Relaxed structures from a DFT study of a Si dangling bond (backed by three O) near the interface of SiO2 on the polar faces of 4H-SiC

They can include metastable forms and reference structures, such as a clean host or a free molecule. Learned potentials proposed many of the starting structures, and made any amorphous part.

A reaction's end (C91H10NO63Si120, net moment 1 μB), relaxed in r2SCAN:
285
Lattice="11.0972 0 0 -0.4268 11.089 0 -0.8096 0.6209 25.9901" pbc="T T T"
C 4.056 4.63 0.504
C 4.928 1.628 0.643
C 3.165 7.621 0.624
C 7.955 1.036 0.734
C 0.965 5.297 0.724
C 6.153 6.858 0.699
C 8.271 9.023 0.698
C 10.845 0.107 0.759
C 1.881 2.378 0.755
C 10.008 3.047 0.781
C 7.028 3.885 0.775
C 9.177 6.063 0.815
C 0.178 8.284 0.799
C 5.299 9.811 0.779
C 2.312 10.556 0.753
Si 3.621 2.892 1.232
Si 2.748 5.848 1.167
Si 6.591 2.17 1.346
Si 5.734 5.125 1.293
Si 4.872 8.081 1.33
Si 1.89 8.814 1.34
Si 7.028 10.316 1.267
Si 1.454 0.657 1.375
Si 0.6 3.574 1.379
Si 8.732 4.313 1.389
Si -0.231 6.581 1.433
Si 7.848 7.317 1.352
Si 9.978 9.495 1.373
Si 4.029 11.038 1.358
Si 9.628 1.36 1.491
C 2.746 5.839 3.123
C 6.59 2.147 3.233
C 3.616 2.894 3.16
C 5.724 5.107 3.193
C 7.871 7.316 3.233
C 4.874 8.068 3.214
C 1.901 8.801 3.229
C 7.03 10.308 3.189
C 4.031 11.032 3.238
C 1.464 0.664 3.256
C 9.598 1.384 3.327
C 0.615 3.605 3.259
C 8.732 4.352 3.261
C -0.225 6.568 3.286
C 9.996 9.517 3.256
Si 5.306 3.383 3.842
Si 2.337 4.122 3.819
Si 4.445 6.337 3.822
Si 1.493 7.068 3.85
Si 6.587 8.567 3.836
Si 6.167 0.425 3.859
Si 3.181 1.174 3.855
Si 0.206 1.892 3.918
Si 8.294 2.628 3.889
Si 10.441 4.84 3.89
Si 7.434 5.59 3.854
Si 9.578 7.801 3.887
Si 3.603 9.303 3.863
Si 0.615 10.022 3.878
Si 8.722 10.747 3.896
C 5.31 3.378 5.744
C 2.341 4.122 5.733
C 7.439 5.593 5.746
C 4.451 6.34 5.728
C 1.491 7.07 5.747
C 6.587 8.563 5.736
C 6.167 0.414 5.753
C 3.181 1.17 5.759
C 0.198 1.894 5.793
C 8.294 2.629 5.77
C 10.44 4.846 5.77
C 9.582 7.804 5.77
C 3.605 9.301 5.759
C 0.619 10.027 5.774
C 8.721 10.752 5.778
Si 1.479 0.666 6.405
Si 9.576 1.393 6.388
Si 6.583 2.135 6.38
Si 3.61 2.89 6.388
Si 0.637 3.626 6.383
Si 8.725 4.358 6.375
Si 5.727 5.108 6.364
Si 2.76 5.841 6.384
Si -0.219 6.576 6.374
Si 7.862 7.325 6.366
Si 4.882 8.064 6.373
Si 1.905 8.795 6.391
Si 10.008 9.529 6.4
Si 7.013 10.275 6.397
Si 4.035 11.024 6.392
C 5.725 5.111 8.248
C 7.861 7.332 8.242
C 1.478 0.67 8.295
C 9.576 1.391 8.261
C 6.58 2.127 8.264
C 3.612 2.886 8.289
C 0.643 3.628 8.262
C 8.729 4.357 8.253
C 2.758 5.841 8.283
C -0.214 6.581 8.251
C 4.885 8.063 8.269
C 1.906 8.796 8.282
C 10.01 9.535 8.285
C 7.013 10.28 8.29
C 4.034 11.021 8.29
Si 6.991 3.858 8.845
Si 9.161 6.114 8.835
Si 7.873 0.918 8.922
Si 4.881 1.652 8.945
Si 1.909 2.401 8.931
Si 10.038 3.107 8.857
Si 4.033 4.609 8.925
Si 1.052 5.347 8.918
Si 6.163 6.831 8.896
Si 3.188 7.565 8.923
Si 0.196 8.301 8.906
Si 8.295 9.046 8.91
Si 5.307 9.784 8.928
Si 2.33 10.523 8.921
Si -0.665 11.267 8.914
C 10.051 3.097 10.719
C 6.984 3.85 10.697
C 9.161 6.121 10.684
C 7.877 0.924 10.833
C 1.908 2.411 10.838
C 4.038 4.611 10.834
C 1.052 5.344 10.829
C 6.166 6.83 10.795
C 3.193 7.568 10.83
C 0.192 8.296 10.797
C 8.295 9.046 10.805
C 5.309 9.784 10.834
C 2.326 10.525 10.809
C -0.668 11.276 10.806
C 4.88 1.652 10.875
Si 8.732 4.356 11.115
Si 1.472 0.676 11.42
Si 5.771 5.094 11.405
Si -0.258 6.562 11.409
Si 7.881 7.301 11.402
Si 1.895 8.8 11.427
Si 10.013 9.544 11.406
Si 9.587 1.428 11.462
Si 6.605 2.166 11.463
Si 3.601 2.903 11.514
Si 0.604 3.623 11.467
Si 2.765 5.845 11.47
Si 4.901 8.06 11.477
Si 7.019 10.281 11.451
Si 4.021 10.999 11.488
C 8.739 4.341 12.84
C 1.478 0.679 13.277
C 5.816 5.082 13.287
C -0.284 6.536 13.312
C 7.901 7.274 13.3
C 1.875 8.797 13.299
C 10.016 9.561 13.275
C 7.021 10.282 13.341
C 9.585 1.456 13.441
C 6.62 2.178 13.396
C 0.565 3.627 13.421
C 2.784 5.861 13.379
C 4.92 8.054 13.424
C 4.019 10.981 13.409
C 3.585 2.924 13.482
Si 7.637 5.44 13.816
Si 8.356 2.881 13.897
Si 10.196 4.795 13.868
Si 1.421 7.076 13.914
Si 9.597 7.818 13.862
Si 0.617 10.046 13.896
Si 8.73 10.782 13.94
Si 6.168 0.43 13.977
Si 3.165 1.148 13.975
Si 0.227 1.875 14.005
Si 5.353 3.416 13.987
Si 4.557 6.297 13.952
Si 6.663 8.53 13.982
Si 3.552 9.216 14.039
Si 2.244 4.198 14.062
C 8.72 4.41 15.165
H 1.259 7.153 15.362
O 9.544 7.955 15.493
O 0.668 10.212 15.544
O 6.05 0.44 15.594
O 2.962 1.023 15.608
O 5.536 3.628 15.617
O 4.8 6.154 15.583
O 6.997 8.575 15.616
O 3.298 8.94 15.649
O 8.74 10.532 15.574
O 0.434 1.66 15.668
O 1.971 4.487 15.677
Si 8.497 9.022 16.144
Si 1.535 0.542 16.233
H 8.7 4.449 16.25
Si 5.191 4.905 16.561
Si 6.233 0.774 17.15
H 10.404 1.715 17.093
Si 2.402 5.122 17.116
O 2.47 6.738 17.117
Si 3.088 8.244 17.115
O 7.456 1.817 17.297
O 3.868 4.519 17.407
O 6.257 5.276 17.711
O 4.572 8.245 17.732
O 8.78 8.978 17.71
O 4.898 1.475 17.761
O 1.23 11.497 17.833
O 6.125 10.444 17.881
O 10.014 1.492 17.951
O 2.091 9.089 18.076
O 1.497 4.571 18.347
Si 8.618 2.154 18.37
O 8.777 3.773 18.491
Si 5.606 9.091 18.613
O 8.977 6.488 18.675
Si 8.412 7.99 18.931
Si 1.484 10.315 18.942
O 6.798 8.078 19.03
Si 4.556 2.223 19.164
O 2.983 2.582 19.299
Si 5.891 5.056 19.326
O 5.455 3.507 19.456
Si 8.744 5.076 19.454
Si 1.858 3.669 19.659
O 0.07 10.014 19.655
O 8.147 1.464 19.761
N 4.743 6.091 19.975
O 4.879 9.556 19.971
O 7.288 5.214 20.13
O 0.512 2.954 20.208
O 2.517 10.661 20.164
O 4.974 1.159 20.301
O 9.057 8.577 20.279
H 3.887 5.721 20.353
H 5.041 6.923 20.454
O 9.844 4.87 20.617
Si 4.068 10.756 20.668
Si 10.091 9.693 20.816
O 2.388 4.619 20.903
Si 8.65 1.163 21.263
Si -0.532 3.585 21.293
O 9.244 10.988 21.294
H 3.126 8.203 21.602
O 9.488 2.479 21.725
O 1.02 6.673 21.766
O -0.232 9.03 22.079
O 7.338 0.919 22.198
Si 1.61 5.223 22.204
O 4.521 10.648 22.222
O 0.378 4.188 22.517
Si 0.18 7.638 22.763
Si 5.616 11.514 23.064
O 9.947 6.804 23.208
O 2.512 5.495 23.519
O 5.209 1.561 23.824
O 1.137 7.911 24.047
O 8.82 4.461 24.099
O 4.111 3.697 24.224
O 9.757 2.031 24.314
O 5.068 5.99 24.306
O 3.932 8.184 24.272
O 6.67 8.244 24.275
O 2.378 10.114 24.33
O 8.705 10.372 24.33
O 6.158 10.652 24.306
O -0.007 11.239 24.329
O 2.615 1.583 24.365
Si 9.576 5.878 24.474
Si 3.672 5.17 24.611
Si 4.071 2.2 24.748
Si 5.316 7.51 24.822
Si 2.434 8.56 24.765
Si 7.312 9.667 24.835
Si 1.493 11.318 24.901
Si 9.626 11.625 24.884
Si 8.79 3.121 25.044
O 7.437 2.139 25.324
O -0.104 5.665 25.283
O 8.535 6.763 25.356
H 0.99 3.01 25.65
H 6.25 4.494 25.67
H -0.652 8.858 25.694
H 4.457 10.443 25.676

A reaction's end (C91H10NO63Si120, net moment 1 μB), relaxed in HSE06:
285
Lattice="11.0972 0 0 -0.4268 11.089 0 -0.8096 0.6209 25.9901" pbc="T T T"
C 4.057 4.645 0.516
C 3.165 7.639 0.648
C 4.935 1.644 0.663
C 0.971 5.31 0.747
C 6.155 6.872 0.722
C 8.272 9.043 0.722
C 10.849 0.123 0.787
C 7.962 1.063 0.756
C 1.889 2.393 0.78
C 10.012 3.067 0.808
C 7.029 3.904 0.799
C 9.181 6.078 0.826
C 0.181 8.301 0.826
C 5.304 9.828 0.803
C 2.315 10.575 0.782
Si 2.755 5.864 1.198
Si 3.629 2.907 1.258
Si 5.731 5.138 1.323
Si 7.033 10.338 1.302
Si 1.455 0.677 1.409
Si 6.592 2.19 1.378
Si 0.606 3.584 1.414
Si 8.734 4.331 1.412
Si 7.853 7.333 1.374
Si 4.875 8.096 1.361
Si 1.891 8.832 1.368
Si 9.98 9.511 1.404
Si 4.033 11.056 1.385
Si 9.637 1.377 1.525
Si -0.229 6.596 1.461
C 2.75 5.849 3.141
C 3.616 2.906 3.182
C 5.724 5.12 3.216
C 4.874 8.082 3.236
C 7.033 10.318 3.212
C 1.467 0.673 3.283
C 6.589 2.159 3.256
C 0.616 3.617 3.283
C 8.733 4.364 3.281
C -0.226 6.581 3.308
C 7.872 7.326 3.253
C 1.903 8.811 3.251
C 9.996 9.532 3.281
C 4.033 11.046 3.259
C 9.597 1.398 3.355
Si 2.335 4.132 3.839
Si 4.444 6.35 3.836
Si 6.587 8.58 3.85
Si 6.171 0.434 3.878
Si 3.181 1.185 3.874
Si 0.208 1.902 3.931
Si 8.293 2.637 3.909
Si 5.306 3.393 3.856
Si 10.444 4.851 3.908
Si 7.434 5.6 3.871
Si 1.495 7.075 3.868
Si 9.579 7.811 3.903
Si 3.604 9.315 3.882
Si 0.618 10.032 3.898
Si 8.72 10.761 3.915
C 2.34 4.124 5.749
C 4.448 6.343 5.742
C 6.165 0.417 5.77
C 3.18 1.171 5.776
C 0.197 1.897 5.809
C 8.292 2.633 5.788
C 5.307 3.38 5.758
C 10.438 4.85 5.786
C 7.437 5.596 5.761
C 1.49 7.073 5.762
C 9.58 7.808 5.786
C 6.586 8.565 5.75
C 3.603 9.303 5.775
C 0.617 10.028 5.791
C 8.72 10.754 5.796
Si 1.478 0.669 6.414
Si 9.575 1.396 6.396
Si 6.581 2.139 6.389
Si 3.608 2.892 6.397
Si 0.637 3.629 6.391
Si 8.723 4.362 6.384
Si 5.725 5.112 6.37
Si 2.757 5.844 6.393
Si -0.219 6.579 6.382
Si 7.859 7.328 6.373
Si 4.88 8.067 6.381
Si 1.904 8.798 6.4
Si 10.007 9.532 6.41
Si 7.01 10.279 6.407
Si 4.032 11.025 6.401
C 1.476 0.675 8.307
C 9.574 1.397 8.272
C 6.577 2.132 8.275
C 3.611 2.891 8.301
C 0.642 3.633 8.272
C 8.728 4.363 8.267
C 5.723 5.117 8.256
C 2.757 5.846 8.294
C -0.215 6.588 8.261
C 7.859 7.338 8.252
C 4.883 8.069 8.28
C 1.905 8.802 8.295
C 10.008 9.541 8.298
C 7.011 10.284 8.301
C 4.032 11.026 8.302
Si 6.988 3.864 8.845
Si 9.16 6.121 8.835
Si 7.871 0.924 8.923
Si 4.88 1.657 8.948
Si 1.907 2.406 8.932
Si 10.037 3.112 8.858
Si 4.032 4.614 8.926
Si 1.05 5.352 8.918
Si 6.161 6.837 8.897
Si 3.186 7.571 8.924
Si 0.196 8.307 8.911
Si 8.294 9.052 8.912
Si 5.306 9.79 8.929
Si 2.329 10.528 8.925
Si -0.667 11.272 8.917
C 10.05 3.103 10.722
C 6.981 3.858 10.699
C 9.16 6.129 10.687
C 7.876 0.932 10.838
C 1.906 2.417 10.842
C 4.036 4.617 10.836
C 1.05 5.35 10.832
C 6.164 6.837 10.799
C 3.191 7.576 10.834
C 0.193 8.303 10.806
C 8.293 9.054 10.809
C 5.307 9.791 10.838
C 2.325 10.532 10.819
C -0.67 11.281 10.812
C 4.878 1.656 10.879
Si 8.73 4.363 11.101
Si 1.468 0.683 11.416
Si 5.768 5.099 11.397
Si -0.261 6.569 11.404
Si 7.881 7.308 11.395
Si 1.895 8.806 11.426
Si 10.011 9.549 11.402
Si 7.018 10.287 11.443
Si 9.587 1.434 11.457
Si 6.602 2.174 11.454
Si 3.6 2.907 11.5
Si 0.6 3.627 11.462
Si 2.763 5.85 11.456
Si 4.899 8.066 11.467
Si 4.019 11.005 11.483
C 8.735 4.344 12.828
C 1.472 0.68 13.28
C 5.814 5.085 13.289
C -0.288 6.536 13.31
C 7.897 7.274 13.297
C 1.877 8.798 13.31
C 10.013 9.563 13.278
C 7.017 10.285 13.338
C 9.579 1.459 13.439
C 6.617 2.185 13.393
C 0.561 3.63 13.424
C 2.78 5.861 13.368
C 4.915 8.059 13.418
C 4.017 10.984 13.415
C 3.578 2.923 13.469
Si 7.636 5.443 13.802
Si 8.354 2.884 13.881
Si 10.192 4.798 13.852
Si 4.548 6.304 13.918
Si 1.417 7.072 13.898
Si 9.593 7.818 13.85
Si 0.614 10.047 13.891
Si 8.726 10.784 13.931
Si 6.169 0.436 13.959
Si 3.157 1.15 13.965
Si 0.219 1.877 13.994
Si 5.34 3.416 13.956
Si 2.247 4.194 14.033
Si 6.66 8.531 13.962
Si 3.556 9.221 14.033
C 8.718 4.408 15.144
H 1.267 7.138 15.35
O 9.533 7.948 15.489
O 0.674 10.21 15.544
O 6.061 0.459 15.585
O 2.95 1.034 15.604
O 5.471 3.624 15.609
O 4.765 6.171 15.568
O 6.98 8.569 15.604
O 8.728 10.523 15.569
O 0.416 1.656 15.666
O 2.029 4.468 15.672
O 3.347 8.945 15.674
Si 8.48 9.011 16.116
Si 1.524 0.547 16.215
H 8.706 4.448 16.229
Si 5.15 4.915 16.505
Si 6.202 0.782 17.131
H 10.387 1.757 17.059
Si 2.382 5.136 17.094
O 2.421 6.753 17.135
Si 3.044 8.255 17.106
O 7.437 1.792 17.351
O 3.878 4.627 17.473
O 4.875 1.515 17.728
O 6.249 5.272 17.663
O 8.723 8.964 17.695
O 1.22 11.5 17.825
O 10.026 1.587 17.941
O 4.49 8.155 17.865
O 6.006 10.436 17.873
O 2.065 9.099 18.077
O 1.487 4.583 18.329
Si 8.612 2.161 18.393
O 8.688 3.792 18.538
Si 5.556 9.101 18.642
O 8.928 6.499 18.732
Si 8.375 8.015 18.938
Si 1.456 10.328 18.94
O 6.751 8.082 19.046
Si 4.515 2.194 19.144
Si 5.957 4.948 19.221
H 4.414 6.774 19.212
O 2.966 2.606 19.294
O 5.42 3.486 19.481
Si 8.727 5.088 19.501
Si 1.846 3.7 19.647
O 0.05 10.024 19.661
O 8.184 1.463 19.786
N 4.726 6.098 19.922
O 4.843 9.529 20.015
O 7.228 5.226 20.147
O 0.509 3.005 20.207
O 2.498 10.652 20.165
O 4.952 1.136 20.261
H 3.897 5.609 20.303
O 9.016 8.62 20.271
O 9.803 4.868 20.664
H 5.154 6.637 20.674
Si 4.04 10.754 20.693
Si 10.082 9.697 20.833
O 2.428 4.684 20.857
Si 8.661 1.165 21.299
Si -0.524 3.596 21.324
O 9.248 10.99 21.325
O 9.515 2.476 21.743
O 1.046 6.691 21.767
O -0.243 9.003 22.067
O 7.326 0.94 22.195
Si 1.645 5.251 22.205
O 4.513 10.685 22.229
O 0.431 4.198 22.497
Si 0.195 7.635 22.788
Si 5.615 11.539 23.09
O 9.976 6.785 23.229
O 2.565 5.502 23.491
O 5.208 1.588 23.831
O 1.166 7.922 24.043
O 8.848 4.465 24.122
O 4.12 3.711 24.236
O 9.744 2.038 24.34
O 5.072 6.017 24.31
O 3.933 8.202 24.29
O 6.666 8.267 24.299
O 2.367 10.13 24.349
O 6.165 10.665 24.305
O 2.625 1.594 24.382
O 8.704 10.393 24.355
O -0.005 11.267 24.356
Si 9.59 5.882 24.516
Si 3.689 5.182 24.643
Si 4.074 2.217 24.781
Si 2.441 8.583 24.801
Si 5.314 7.532 24.859
Si 7.314 9.687 24.868
Si 1.494 11.338 24.938
Si 9.629 11.64 24.925
Si 8.793 3.131 25.086
O -0.093 5.693 25.318
O 7.438 2.161 25.363
O 8.543 6.769 25.378
H 0.996 3.022 25.677
H 6.254 4.51 25.696
H -0.651 8.878 25.722
H 4.462 10.46 25.702

A reaction's end (C91H10NO63Si120, net moment 1 μB), relaxed in HSE06:
285
Lattice="11.0972 0 0 -0.4268 11.089 0 -0.8096 0.6209 25.9901" pbc="T T T"
C 4.043 4.634 0.525
C 3.151 7.627 0.648
C 4.921 1.634 0.667
C 0.953 5.303 0.743
C 6.136 6.865 0.727
C 8.256 9.037 0.725
C 10.836 0.117 0.79
C 7.948 1.05 0.754
C 1.872 2.384 0.783
C 9.998 3.055 0.813
C 7.016 3.893 0.8
C 9.167 6.072 0.826
C 0.166 8.293 0.826
C 5.29 9.819 0.802
C 2.302 10.564 0.782
Si 2.735 5.854 1.191
Si 3.613 2.898 1.254
Si 5.719 5.131 1.316
Si 7.018 10.331 1.295
Si 1.444 0.665 1.404
Si 6.582 2.179 1.373
Si 0.591 3.581 1.407
Si 8.721 4.323 1.412
Si 7.837 7.325 1.369
Si 4.858 8.089 1.354
Si 1.879 8.822 1.365
Si 9.966 9.504 1.399
Si 4.019 11.045 1.382
Si 9.618 1.368 1.521
Si -0.242 6.588 1.457
C 2.736 5.845 3.141
C 3.607 2.9 3.179
C 5.712 5.114 3.213
C 4.862 8.075 3.235
C 7.019 10.316 3.21
C 1.454 0.67 3.28
C 6.579 2.154 3.256
C 0.605 3.611 3.282
C 8.721 4.36 3.282
C -0.236 6.574 3.308
C 7.86 7.322 3.25
C 1.89 8.808 3.25
C 9.985 9.524 3.278
C 4.021 11.039 3.259
C 9.587 1.39 3.353
Si 2.328 4.128 3.837
Si 4.433 6.344 3.839
Si 6.156 0.432 3.879
Si 3.171 1.181 3.873
Si 0.197 1.898 3.938
Si 8.284 2.636 3.907
Si 5.295 3.389 3.86
Si 10.431 4.846 3.909
Si 7.423 5.597 3.87
Si 1.483 7.074 3.867
Si 9.567 7.806 3.904
Si 6.577 8.575 3.851
Si 3.592 9.31 3.882
Si 0.604 10.028 3.897
Si 8.711 10.753 3.916
C 2.331 4.128 5.746
C 4.44 6.346 5.741
C 6.576 8.568 5.748
C 6.156 0.419 5.768
C 3.171 1.175 5.773
C 0.188 1.899 5.809
C 8.283 2.634 5.785
C 5.299 3.383 5.757
C 10.43 4.851 5.784
C 7.428 5.598 5.759
C 1.481 7.075 5.76
C 9.571 7.809 5.784
C 3.594 9.307 5.773
C 0.608 10.031 5.788
C 8.71 10.757 5.793
Si 1.469 0.671 6.416
Si 9.566 1.397 6.398
Si 6.572 2.14 6.391
Si 3.6 2.895 6.4
Si 0.628 3.631 6.393
Si 8.714 4.364 6.385
Si 5.716 5.114 6.373
Si 2.75 5.846 6.395
Si -0.228 6.58 6.383
Si 7.851 7.33 6.374
Si 4.872 8.069 6.383
Si 1.895 8.8 6.402
Si 9.997 9.534 6.412
Si 7.001 10.28 6.409
Si 4.024 11.029 6.404
C 7.849 7.336 8.247
C 1.468 0.674 8.303
C 9.565 1.394 8.268
C 6.569 2.13 8.271
C 3.602 2.889 8.296
C 0.634 3.632 8.269
C 8.719 4.361 8.26
C 5.714 5.116 8.254
C 2.748 5.845 8.29
C -0.223 6.585 8.256
C 4.875 8.068 8.276
C 1.896 8.8 8.29
C 9.999 9.539 8.293
C 7.002 10.284 8.298
C 4.023 11.025 8.298
Si 6.979 3.861 8.846
Si 9.151 6.119 8.834
Si 7.862 0.922 8.927
Si 1.899 2.405 8.936
Si 10.029 3.109 8.859
Si 4.022 4.612 8.93
Si 1.042 5.35 8.922
Si 6.152 6.835 8.899
Si 3.178 7.569 8.927
Si 0.186 8.304 8.91
Si 8.284 9.05 8.913
Si 5.297 9.787 8.933
Si 2.321 10.526 8.926
Si -0.675 11.27 8.918
Si 4.871 1.656 8.952
C 10.043 3.097 10.716
C 6.972 3.851 10.694
C 9.152 6.125 10.68
C 7.867 0.927 10.834
C 1.898 2.414 10.839
C 4.028 4.612 10.834
C 1.042 5.346 10.829
C 6.155 6.833 10.794
C 3.183 7.57 10.83
C 0.182 8.298 10.796
C 8.284 9.049 10.804
C 5.298 9.786 10.835
C 2.317 10.527 10.811
C -0.679 11.278 10.806
C 4.869 1.654 10.878
Si 8.722 4.358 11.099
Si 1.462 0.679 11.415
Si 5.761 5.096 11.4
Si -0.267 6.564 11.404
Si 7.872 7.302 11.396
Si 1.885 8.801 11.423
Si 10.003 9.546 11.4
Si 7.009 10.283 11.448
Si 9.577 1.43 11.461
Si 6.595 2.168 11.461
Si 3.591 2.906 11.514
Si 0.593 3.624 11.466
Si 2.755 5.846 11.466
Si 4.891 8.062 11.476
Si 4.011 11.001 11.489
C 8.73 4.341 12.821
C 1.467 0.68 13.271
C 5.809 5.084 13.278
C -0.294 6.533 13.302
C 7.891 7.271 13.289
C 1.865 8.797 13.293
C 10.006 9.56 13.266
C 7.01 10.283 13.334
C 9.574 1.456 13.434
C 6.612 2.181 13.389
C 0.553 3.627 13.415
C 2.776 5.862 13.371
C 4.91 8.056 13.417
C 4.01 10.982 13.409
C 3.574 2.926 13.477
Si 10.184 4.794 13.85
Si 7.629 5.438 13.799
Si 9.588 7.816 13.847
Si 8.347 2.885 13.88
Si 4.548 6.297 13.941
Si 1.411 7.074 13.903
Si 0.607 10.047 13.885
Si 8.72 10.779 13.929
Si 6.159 0.433 13.972
Si 3.152 1.149 13.968
Si 0.216 1.875 13.998
Si 5.344 3.42 13.976
Si 6.656 8.53 13.968
Si 3.541 9.215 14.034
Si 2.232 4.2 14.053
C 8.712 4.41 15.137
H 1.249 7.148 15.35
O 9.537 7.948 15.476
O 0.656 10.212 15.529
O 6.052 0.448 15.588
O 2.945 1.023 15.597
O 5.528 3.635 15.603
O 4.79 6.153 15.569
O 6.992 8.569 15.597
O 3.286 8.934 15.642
O 8.732 10.521 15.559
O 0.421 1.655 15.658
O 1.954 4.494 15.665
Si 8.49 9.011 16.124
Si 1.521 0.538 16.22
H 8.695 4.448 16.221
Si 5.176 4.906 16.546
Si 6.217 0.775 17.146
H 10.393 1.724 17.081
Si 2.388 5.126 17.102
O 2.455 6.739 17.1
Si 3.069 8.244 17.108
O 7.446 1.805 17.311
O 3.852 4.522 17.385
O 4.884 1.486 17.745
O 6.234 5.271 17.702
O 4.544 8.256 17.739
O 8.767 8.96 17.688
O 1.219 11.482 17.82
O 10.007 1.502 17.937
O 6.087 10.447 17.883
O 2.062 9.078 18.065
O 1.493 4.58 18.341
Si 8.614 2.155 18.369
O 8.769 3.774 18.472
Si 5.585 9.094 18.617
O 8.958 6.485 18.683
Si 8.397 7.989 18.919
Si 1.472 10.307 18.935
O 6.786 8.087 19.016
Si 4.535 2.222 19.149
O 2.967 2.587 19.291
Si 5.871 5.047 19.313
O 5.43 3.503 19.446
Si 8.727 5.067 19.447
Si 1.85 3.681 19.653
O 0.066 10.02 19.666
O 8.163 1.476 19.769
N 4.733 6.083 19.972
O 4.873 9.546 19.985
O 7.269 5.189 20.114
O 0.507 2.968 20.201
O 2.514 10.64 20.151
O 4.953 1.154 20.277
O 9.049 8.585 20.256
H 3.883 5.71 20.359
H 5.04 6.912 20.451
O 9.816 4.851 20.616
Si 4.059 10.755 20.661
Si 10.081 9.688 20.815
O 2.38 4.628 20.898
Si 8.651 1.162 21.269
Si -0.536 3.583 21.291
O 9.227 10.975 21.299
O 9.507 2.462 21.739
O 1.034 6.68 21.786
H 6.928 7.24 21.903
O -0.254 9.01 22.076
O 7.329 0.929 22.195
Si 1.61 5.223 22.206
O 4.511 10.669 22.215
O 0.375 4.193 22.506
Si 0.179 7.634 22.776
Si 5.608 11.525 23.063
O 9.957 6.793 23.236
O 2.508 5.47 23.528
O 5.202 1.562 23.837
O 8.813 4.466 24.14
O 1.135 7.923 24.056
O 9.737 2.036 24.348
O 4.122 3.702 24.257
O 5.049 6.004 24.335
O 3.916 8.195 24.297
O 6.654 8.255 24.328
O 6.155 10.659 24.3
O 2.613 1.591 24.395
O 2.361 10.124 24.36
O 8.697 10.382 24.371
O -0.016 11.26 24.362
Si 9.574 5.88 24.505
Si 3.663 5.17 24.631
Si 4.071 2.203 24.77
Si 2.421 8.571 24.79
Si 5.294 7.522 24.854
Si 7.297 9.684 24.863
Si 1.483 11.331 24.931
Si 9.616 11.635 24.919
Si 8.778 3.126 25.08
O -0.115 5.672 25.321
O 7.427 2.15 25.368
O 8.537 6.767 25.385
H 0.98 3.012 25.679
H 6.236 4.501 25.697
H -0.663 8.87 25.722
H 4.452 10.452 25.7
